Relaxed surfaces of ZrS2 (P-3m1)

Miller indices refer to the conventional cell with roughly a = 3.6 Å, c = 5.8 Å. A slab's termination, or an adsorbate's site, needn't be the most stable one. Unless it was free, the lattice is the bulk crystal's, which may come from another functional.

A (0001) slab (6 S and 3 Zr atoms), relaxed in r2SCAN+rVV10:
9
Lattice="3.6744 0 0 -1.8372 3.1821 0 0 0 29.6084" pbc="T T F"
S 1.837 1.061 7.498
Zr 0 0 8.937
S 0 2.121 10.379
S 1.837 1.061 13.363
Zr 0 0 14.804
S 0 2.121 16.246
S 1.837 1.061 19.229
Zr 0 0 20.671
S 0 2.121 22.111
